Relaxed surfaces of ThCuCsPo3 (P21/m)

Miller indices refer to the conventional cell with roughly a = 10.3 Å, b = 4.5 Å, c = 12.2 Å, beta = 122.8°. A slab's termination, or an adsorbate's site, needn't be the most stable one. Unless it was free, the lattice is the bulk crystal's, which may come from another functional.

A (10-1) slab (4 Cs, 4 Cu, 12 Po and 4 Th atoms), relaxed in r2SCAN+rVV10:
24
Lattice="4.5487 0 0 0 10.8505 0 0 0 33.648" pbc="T T F"
Po 3.412 7.259 8.166
Cu 3.412 4.641 8.637
Po 1.137 3.299 8.98
Cs 3.412 0.233 9.286
Th 1.137 6.253 10.154
Po 1.137 9.162 11.718
Po 3.412 5.389 12.327
Th 3.412 8.281 13.88
Cs 1.137 3.33 14.668
Po 3.412 0.304 15.046
Po 1.137 7.162 15.832
Cu 1.137 9.85 15.865
Cu 3.412 1.08 17.783
Po 3.412 3.768 17.816
Po 1.137 10.626 18.602
Cs 3.412 7.6 18.98
Th 1.137 2.649 19.768
Po 1.137 5.541 21.321
Po 3.412 1.768 21.93
Th 3.412 4.677 23.494
Cs 1.137 10.697 24.362
Po 3.412 7.631 24.668
Cu 1.137 6.289 25.011
Po 1.137 3.671 25.482

A (100) slab (4 Cs, 4 Cu, 12 Po and 4 Th atoms), relaxed in r2SCAN+rVV10:
24
Lattice="4.5487 0 0 0 12.0362 0 0 0 32.8729" pbc="T T F"
Cs 1.137 6.367 8.557
Po 3.412 9.158 9.7
Po 1.137 0.883 10.42
Po 3.412 4.737 10.892
Cu 3.412 7.466 11.797
Th 1.137 9.99 11.806
Th 3.412 2.025 12.419
Cu 1.137 4.592 12.412
Po 1.137 7.278 13.328
Po 3.412 11.097 13.84
Po 1.137 2.933 14.505
Cs 3.412 5.736 15.971
Cs 1.137 11.792 16.902
Po 3.412 2.558 18.368
Po 1.137 6.43 19.033
Po 3.412 10.249 19.545
Cu 3.412 0.899 20.461
Th 1.137 3.466 20.454
Th 3.412 7.538 21.067
Cu 1.137 10.061 21.076
Po 1.137 0.754 21.981
Po 3.412 4.609 22.453
Po 1.137 8.37 23.173
Cs 3.412 11.16 24.316

A (001) slab (4 Cs, 4 Cu, 12 Po and 4 Th atoms), relaxed in r2SCAN+rVV10:
24
Lattice="4.5487 0 0 0 10.2494 0 0 0 35.9463" pbc="T T F"
Po 3.412 2.201 8.202
Cu 1.137 2.669 9.476
Cs 3.412 6.125 10.101
Po 1.137 9.276 11.127
Th 3.412 1.39 11.266
Po 1.137 3.555 11.98
Po 3.412 6.524 14.134
Th 1.137 8.767 14.424
Po 3.412 0.83 14.526
Cs 1.137 3.734 15.818
Cu 3.412 7.529 16.625
Po 1.137 8.752 17.529
Po 3.412 5.298 18.417
Cu 1.137 6.521 19.321
Cs 3.412 0.067 20.128
Po 1.137 2.971 21.42
Th 3.412 5.283 21.522
Po 1.137 7.526 21.812
Po 3.412 0.245 23.966
Th 1.137 2.411 24.68
Po 3.412 4.775 24.819
Cs 1.137 7.926 25.845
Cu 3.412 1.132 26.47
Po 1.137 1.6 27.744

A (20-1) slab (6 Cs, 6 Cu, 18 Po and 6 Th atoms), relaxed in r2SCAN+rVV10:
36
Lattice="4.5487 0 0 0 20.4977 0 0 0 33.3868" pbc="T T F"
Po 3.412 9.128 8.205
Cu 3.412 6.921 9.653
Po 1.137 5.766 10.431
Th 1.137 8.98 10.369
Po 1.137 12.281 10.425
Cs 1.137 18.099 10.989
Po 3.412 15.657 12.523
Th 3.412 12.485 12.67
Po 3.412 9.197 12.794
Po 3.412 20.123 13.31
Cs 3.412 5.246 13.397
Cu 1.137 14.857 13.762
Cu 3.412 17.7 14.497
Po 1.137 12.495 14.957
Po 1.137 2.811 15.512
Th 1.137 20.024 15.565
Po 1.137 16.94 15.867
Cs 1.137 8.843 15.95
Cs 3.412 14.303 17.436
Po 3.412 6.205 17.52
Th 3.412 3.122 17.822
Po 3.412 20.335 17.875
Po 3.412 10.651 18.43
Cu 1.137 5.446 18.89
Cu 3.412 8.289 19.625
Cs 1.137 17.899 19.989
Po 1.137 3.023 20.077
Po 1.137 13.948 20.593
Th 1.137 10.66 20.717
Po 1.137 7.488 20.864
Cs 3.412 5.047 22.397
Po 3.412 10.865 22.961
Th 3.412 14.166 23.018
Po 3.412 17.38 22.956
Cu 1.137 16.225 23.734
Po 1.137 14.018 25.182
